Relaxed surfaces of ZnSe (Pnnm)

Miller indices refer to the conventional cell with roughly a = 6.6 Å, b = 48.4 Å, c = 4.0 Å. A slab's termination, or an adsorbate's site, needn't be the most stable one. Unless it was free, the lattice is the bulk crystal's, which may come from another functional.

A (130) slab (56 Se and 56 Zn atoms), relaxed in r2SCAN+rVV10:
112
Lattice="3.9864 0 0 0 52.2 0 0 0 25.8465" pbc="T T F"
Se 1.993 17.78 7.071
Se 0 26.466 7.134
Se 0 51.071 7.125
Zn 1.993 25.258 7.53
Se 1.993 32.73 7.496
Se 0 41.21 7.466
Se 1.993 7.74 7.649
Zn 1.993 15.658 7.868
Zn 0 6.43 7.986
Zn 1.993 51.949 8.051
Se 0 4.098 8.252
Se 1.993 47.853 8.295
Se 0 14.402 8.506
Se 1.993 23.053 8.477
Zn 0 33.591 8.506
Zn 0 43.192 8.5
Zn 0 49.21 8.701
Zn 1.993 30.778 8.802
Se 1.993 38.066 8.806
Zn 1.993 40.46 8.765
Zn 0 21.779 8.89
Zn 1.993 18.344 9.317
Zn 0 12.204 9.399
Zn 1.993 3.668 9.507
Zn 0 27.128 9.477
Se 0 29.63 9.475
Zn 1.993 8.472 9.899
Se 1.993 1.185 9.972
Se 1.993 11.063 9.977
Se 0 19.747 9.976
Zn 0 37.633 10.041
Se 0 44.815 10.073
Zn 1.993 46.394 10.088
Se 0 35.056 10.36
Se 1.993 26.453 10.738
Zn 1.993 24.004 10.843
Zn 0 15.304 10.859
Zn 0 0.388 11.094
Se 1.993 41.525 11.133
Se 0 50.139 11.125
Se 0 8.03 11.22
Se 1.993 16.687 11.173
Zn 1.993 34.362 11.534
Zn 0 42.884 11.622
Zn 0 30.491 11.812
Se 1.993 4.528 11.874
Se 0 23.195 11.968
Se 1.993 31.895 11.964
Zn 0 20.681 12.22
Zn 0 5.831 12.341
Zn 1.993 12.031 12.293
Zn 1.993 49.511 12.341
Se 0 38.34 12.439
Se 1.993 47.018 12.446
Se 0 13.462 12.455
Zn 1.993 39.712 12.755
Zn 1.993 27.313 13.091
Se 0 1.363 13.392
Se 1.993 20.007 13.4
Se 0 28.685 13.408
Zn 0 8.993 13.505
Zn 1.993 17.514 13.505
Zn 1.993 2.793 13.553
Zn 0 46.344 13.627
Se 1.993 35.13 13.882
Se 0 43.83 13.878
Se 1.993 10.297 13.972
Zn 0 36.534 14.035
Zn 0 24.141 14.224
Zn 1.993 32.663 14.312
Se 0 6.794 14.626
Se 0 16.886 14.721
Se 1.993 25.5 14.714
Se 1.993 50.338 14.673
Zn 0 14.437 14.753
Zn 1.993 43.021 15.004
Zn 0 51.721 14.988
Se 1.993 40.572 15.108
Se 0 31.968 15.486
Zn 1.993 20.631 15.759
Se 0 22.21 15.774
Zn 0 29.392 15.805
Se 1.993 3.762 15.87
Zn 1.993 6.352 15.948
Se 1.993 13.64 15.874
Se 0 47.278 15.87
Zn 1.993 11.157 16.339
Zn 0 2.621 16.447
Se 0 37.395 16.371
Zn 0 39.897 16.369
Zn 1.993 48.681 16.53
Se 1.993 28.959 17.04
Zn 1.993 36.247 17.044
Zn 0 45.246 16.957
Zn 0 17.815 17.146
Zn 1.993 26.565 17.081
Se 0 0.423 17.341
Zn 0 23.833 17.346
Zn 0 33.434 17.341
Se 1.993 43.971 17.369
Se 0 10.726 17.595
Se 1.993 19.171 17.551
Zn 1.993 15.076 17.795
Zn 0 8.395 17.861
Zn 1.993 51.367 17.979
Se 1.993 7.085 18.198
Zn 1.993 41.767 18.316
Se 0 25.815 18.38
Se 1.993 34.295 18.35
Se 0 15.954 18.721
Se 0 40.559 18.713
Se 1.993 49.245 18.776

A (010) slab (28 Se and 28 Zn atoms), relaxed in r2SCAN+rVV10:
56
Lattice="3.9864 0 0 0 6.5568 0 0 0 59.9478" pbc="T T F"
Se 1.993 1.777 6.793
Zn 1.993 3.973 7.547
Zn 0 1.154 8.028
Se 0 5.185 8.13
Se 0 1.9 10.394
Zn 0 4.351 10.458
Zn 1.993 1.093 11.549
Se 1.993 5.193 11.584
Se 1.993 1.905 13.858
Zn 1.993 4.351 13.879
Zn 0 1.078 15.006
Se 0 5.185 15.019
Se 0 1.903 17.307
Zn 0 4.351 17.315
Zn 1.993 1.072 18.452
Se 1.993 5.181 18.46
Se 1.993 1.9 20.75
Zn 1.993 4.349 20.758
Zn 0 1.069 21.894
Se 0 5.177 21.905
Se 0 1.898 24.19
Zn 0 4.348 24.205
Zn 1.993 1.062 25.328
Se 1.993 5.173 25.356
Se 1.993 1.909 27.621
Zn 1.993 4.353 27.665
Zn 0 1.048 28.698
Se 0 5.146 28.801
Se 0 1.411 31.147
Zn 0 5.509 31.25
Zn 1.993 2.204 32.283
Se 1.993 4.647 32.327
Se 1.993 1.384 34.592
Zn 1.993 5.494 34.62
Zn 0 2.209 35.742
Se 0 4.659 35.758
Se 0 1.38 38.042
Zn 0 5.488 38.054
Zn 1.993 2.208 39.19
Se 1.993 4.657 39.198
Se 1.993 1.376 41.487
Zn 1.993 5.484 41.496
Zn 0 2.206 42.633
Se 0 4.654 42.641
Se 0 1.372 44.929
Zn 0 5.479 44.942
Zn 1.993 2.205 46.069
Se 1.993 4.652 46.089
Se 1.993 1.364 48.364
Zn 1.993 5.464 48.399
Zn 0 2.206 49.49
Se 0 4.657 49.554
Se 0 1.371 51.818
Zn 0 5.403 51.92
Zn 1.993 2.584 52.401
Se 1.993 4.78 53.154

A (001) slab (84 Se and 84 Zn atoms), relaxed in r2SCAN+rVV10:
168
Lattice="6.5568 0 0 0 48.3519 0 0 0 23.9061" pbc="T T F"
Se 1.39 1.261 6.75
Se 5.167 47.091 6.75
Se 4.634 5.704 6.796
Se 1.359 8.179 6.805
Se 4.637 12.583 6.82
Se 1.359 15.07 6.825
Se 4.642 19.448 6.827
Se 1.365 21.949 6.811
Se 5.192 26.403 6.811
Se 1.915 28.904 6.827
Se 5.198 33.282 6.825
Se 1.92 35.769 6.82
Se 5.198 40.173 6.805
Se 1.923 42.648 6.796
Zn 5.634 1.007 7.37
Zn 2.403 6.154 7.449
Zn 5.687 7.721 7.448
Zn 0.87 40.631 7.448
Zn 4.154 42.198 7.449
Zn 0.923 47.345 7.37
Zn 2.41 13.049 7.466
Zn 5.689 14.6 7.473
Zn 2.416 19.928 7.466
Zn 5.699 21.471 7.451
Zn 0.858 26.881 7.451
Zn 4.141 28.424 7.466
Zn 0.868 33.752 7.473
Zn 4.147 35.303 7.466
Zn 2.107 2.256 8.808
Zn 4.45 46.096 8.808
Se 1.315 4.609 8.945
Zn 5.408 4.694 8.852
Zn 2.119 9.199 8.864
Zn 5.397 11.555 8.875
Zn 2.12 16.089 8.884
Zn 5.399 18.439 8.894
Zn 2.117 22.902 8.89
Zn 4.44 25.45 8.89
Zn 1.158 29.913 8.894
Zn 4.437 32.263 8.884
Zn 1.16 36.797 8.875
Zn 4.438 39.153 8.864
Zn 1.149 43.658 8.852
Se 5.242 43.743 8.945
Se 4.566 2.378 8.968
Se 4.589 9.232 8.972
Se 1.311 11.521 8.975
Se 4.59 16.116 8.992
Se 1.315 18.413 8.989
Se 4.608 22.966 8.988
Se 1.949 25.386 8.988
Se 5.242 29.939 8.989
Se 1.966 32.236 8.992
Se 5.246 36.831 8.975
Se 1.968 39.12 8.972
Se 1.991 45.973 8.968
Se 1.364 1.2 10.89
Se 4.587 5.775 10.913
Se 1.308 8.071 10.909
Se 4.586 12.662 10.93
Se 1.308 14.967 10.931
Se 4.592 19.549 10.948
Se 1.965 28.803 10.948
Se 5.249 33.385 10.931
Se 1.971 35.69 10.93
Se 5.248 40.281 10.909
Se 1.97 42.577 10.913
Se 5.192 47.152 10.89
Zn 5.454 1.262 10.958
Zn 2.128 5.757 10.963
Zn 5.409 8.084 10.984
Zn 2.129 12.657 10.994
Zn 5.408 14.972 11.008
Zn 2.138 19.542 11.01
Se 1.308 21.853 10.951
Zn 5.414 21.863 11.011
Zn 1.142 26.489 11.011
Se 5.248 26.499 10.951
Zn 4.419 28.81 11.01
Zn 1.149 33.38 11.008
Zn 4.427 35.695 10.994
Zn 1.147 40.268 10.984
Zn 4.429 42.595 10.963
Zn 1.103 47.09 10.958
Zn 2.136 2.313 12.895
Zn 5.416 4.634 12.896
Zn 2.13 9.204 12.898
Zn 5.408 11.519 12.912
Zn 2.131 16.092 12.922
Zn 5.406 18.419 12.943
Zn 2.176 22.914 12.948
Zn 4.381 25.438 12.948
Zn 1.151 29.933 12.943
Zn 4.426 32.26 12.922
Zn 1.149 36.833 12.912
Zn 4.427 39.148 12.898
Zn 1.141 43.718 12.896
Zn 4.421 46.039 12.895
Se 4.587 2.323 12.955
Se 1.314 4.627 12.958
Se 4.586 9.209 12.975
Se 1.307 11.514 12.976
Se 4.587 16.105 12.997
Se 1.308 18.401 12.993
Se 4.643 22.976 13.016
Se 1.914 25.376 13.016
Se 5.249 29.951 12.993
Se 1.97 32.247 12.997
Se 5.249 36.838 12.976
Se 1.971 39.143 12.975
Se 5.243 43.725 12.958
Se 1.97 46.029 12.955
Se 1.33 1.21 14.918
Se 4.593 5.763 14.917
Se 1.312 8.06 14.914
Se 4.589 12.655 14.931
Se 1.31 14.944 14.934
Se 1.288 21.797 14.938
Se 5.269 26.554 14.938
Se 5.246 33.408 14.934
Se 1.968 35.697 14.931
Se 5.245 40.292 14.914
Se 1.964 42.589 14.917
Se 5.227 47.142 14.918
Zn 5.396 1.274 15.016
Zn 2.121 5.737 15.012
Zn 5.399 8.087 15.022
Zn 2.119 12.621 15.031
Zn 5.397 14.977 15.042
Se 4.593 19.567 14.961
Se 1.964 28.785 14.961
Zn 1.16 33.375 15.042
Zn 4.438 35.73 15.031
Zn 1.158 40.264 15.022
Zn 4.436 42.615 15.012
Zn 1.161 47.078 15.016
Zn 2.129 19.482 15.054
Zn 5.386 21.92 15.098
Zn 1.171 26.432 15.098
Zn 4.427 28.87 15.054
Zn 5.695 4.248 16.44
Zn 2.411 9.576 16.434
Zn 5.688 11.127 16.44
Zn 0.869 37.224 16.44
Zn 4.146 38.776 16.434
Zn 0.862 44.104 16.44
Zn 2.42 2.705 16.455
Zn 2.408 16.455 16.458
Zn 5.681 18.022 16.457
Zn 2.356 23.169 16.536
Zn 4.201 25.183 16.536
Zn 0.875 30.33 16.457
Zn 4.149 31.897 16.458
Zn 4.137 45.647 16.455
Se 4.643 2.227 17.096
Se 1.364 4.728 17.079
Se 4.637 9.106 17.081
Se 1.359 11.593 17.086
Se 4.637 15.997 17.101
Se 1.356 18.472 17.11
Se 5.201 29.88 17.11
Se 1.919 32.355 17.101
Se 5.198 36.759 17.086
Se 1.92 39.246 17.081
Se 5.193 43.624 17.079
Se 1.913 46.125 17.096
Se 4.668 22.915 17.156
Se 1.889 25.437 17.156

A (021) slab (84 Se and 84 Zn atoms), relaxed in r2SCAN+rVV10:
168
Lattice="6.5568 0 0 0 49.0049 0 0 0 25.5549" pbc="T T F"
Se 1.472 48.998 6.738
Se 5.182 35.927 6.831
Se 5.18 25.446 7.057
Se 1.916 38.38 7.22
Se 4.656 14.849 7.375
Se 1.922 27.912 7.509
Zn 0.842 36.297 7.539
Zn 6.045 0.247 7.68
Se 4.622 4.339 7.68
Se 1.363 17.295 7.774
Zn 0.83 25.834 7.755
Zn 4.141 37.813 7.795
Se 5.188 42.737 7.918
Se 1.352 6.793 8.053
Zn 2.439 15.211 8.084
Zn 4.147 27.321 8.062
Se 5.168 32.195 8.164
Zn 5.689 16.737 8.344
Se 1.901 45.199 8.291
Zn 2.381 4.685 8.375
Se 4.714 21.667 8.388
Zn 5.679 6.24 8.619
Zn 0.861 43.1 8.622
Se 4.665 11.113 8.711
Zn 4.513 34.47 8.661
Se 1.993 34.55 8.761
Zn 2.081 0.626 8.938
Zn 4.511 24.055 8.928
Zn 0.807 32.472 8.901
Zn 4.114 44.62 8.864
Se 1.966 24.122 9.047
Zn 2.485 21.748 9.118
Zn 5.322 13.388 9.204
Se 4.527 0.732 9.329
Se 1.286 13.473 9.316
Zn 2.469 11.392 9.449
Zn 1.153 39.074 9.406
Se 5.242 39.09 9.52
Se 1.304 2.927 9.622
Zn 5.392 3.066 9.584
Zn 1.149 28.556 9.711
Se 5.238 28.589 9.798
Zn 4.432 41.401 9.788
Se 1.961 41.352 9.87
Zn 2.14 17.958 9.963
Se 4.602 18.039 10.057
Zn 4.437 30.922 10.067
Zn 2.12 7.465 10.247
Se 1.97 30.83 10.193
Zn 5.39 20.394 10.3
Se 4.588 7.505 10.357
Se 1.295 20.227 10.462
Zn 1.158 45.839 10.493
Zn 5.394 9.838 10.614
Se 5.217 45.862 10.619
Se 1.305 9.741 10.732
Se 5.256 35.351 10.866
Se 1.373 48.273 10.915
Zn 1.158 35.36 10.952
Se 5.247 24.852 11.142
Zn 5.478 48.291 11.078
Zn 1.137 24.85 11.227
Se 1.979 37.638 11.244
Zn 4.437 37.621 11.314
Se 4.583 14.277 11.406
Zn 2.124 14.286 11.506
Se 1.967 27.135 11.556
Zn 4.422 27.12 11.584
Zn 2.112 3.742 11.792
Se 4.574 3.783 11.772
Se 1.305 16.562 11.817
Zn 5.401 16.553 11.844
Zn 1.139 42.156 12.037
Se 5.243 42.179 11.99
Se 1.303 6.041 12.094
Zn 5.405 6.057 12.162
Se 5.254 31.641 12.281
Zn 1.153 31.624 12.367
Se 1.97 44.45 12.355
Se 4.645 21.057 12.535
Zn 4.426 44.453 12.458
Zn 2.177 20.981 12.618
Se 1.977 33.904 12.729
Zn 4.433 33.92 12.65
Se 4.58 10.561 12.826
Zn 2.124 10.545 12.904
Zn 4.38 23.484 12.937
Se 1.912 23.408 13.02
Zn 2.131 0.012 13.097
Se 4.587 0.015 13.2
Zn 5.404 12.84 13.188
Se 1.303 12.824 13.274
Zn 1.152 38.408 13.393
Zn 5.417 2.309 13.518
Se 5.254 38.424 13.461
Se 1.314 2.286 13.565
Zn 1.156 27.912 13.711
Se 5.252 27.903 13.738
Se 1.983 40.682 13.783
Zn 4.444 40.723 13.763
Zn 2.135 17.344 13.97
Se 4.59 17.33 13.999
Zn 4.432 30.179 14.049
Se 1.974 30.188 14.149
Zn 2.119 6.844 14.241
Se 4.577 6.827 14.311
Zn 5.42 19.615 14.328
Se 1.31 19.613 14.413
Zn 1.079 45.179 14.477
Zn 5.399 9.105 14.603
Se 5.183 45.196 14.64
Se 1.3 9.114 14.689
Se 5.252 34.723 14.823
Zn 1.162 34.627 14.941
Se 1.34 47.608 14.936
Se 5.262 24.238 15.093
Zn 5.399 47.631 15.062
Se 1.968 36.96 15.198
Zn 1.167 24.071 15.255
Zn 4.437 37 15.308
Se 4.587 13.635 15.362
Zn 2.12 13.543 15.488
Se 1.955 26.426 15.498
Zn 4.417 26.507 15.592
Se 4.596 3.113 15.685
Zn 2.124 3.063 15.767
Se 1.319 15.876 15.756
Zn 5.407 15.909 15.844
Se 5.253 41.537 15.933
Se 1.315 5.374 16.035
Zn 1.165 41.399 15.971
Zn 5.404 5.391 16.149
Zn 4.088 33.073 16.106
Se 5.271 30.992 16.239
Se 2.03 43.733 16.226
Zn 4.072 22.717 16.437
Zn 1.235 31.076 16.351
Se 4.591 20.343 16.508
Zn 2.046 20.409 16.627
Zn 4.475 43.839 16.617
Zn 5.75 11.993 16.654
Zn 2.443 48.849 16.691
Se 4.563 9.915 16.793
Se 1.892 33.352 16.843
Zn 5.696 1.365 16.933
Zn 2.043 9.995 16.894
Zn 0.878 38.225 16.936
Se 1.843 22.798 17.167
Zn 0.868 27.728 17.211
Zn 4.175 39.78 17.18
Se 4.656 48.271 17.264
Se 1.389 12.27 17.39
Zn 2.409 17.144 17.493
Zn 4.118 29.254 17.471
Se 5.205 37.672 17.502
Se 1.369 1.728 17.637
Zn 2.416 6.652 17.76
Zn 5.727 18.631 17.8
Se 5.194 27.17 17.781
Se 1.934 40.126 17.875
Zn 0.511 44.218 17.875
Zn 5.715 8.168 18.016
Se 4.635 16.553 18.046
Se 1.901 29.616 18.18
Se 4.64 6.085 18.335
Se 1.377 19.019 18.498
Se 1.375 8.537 18.724
Se 5.085 44.472 18.817
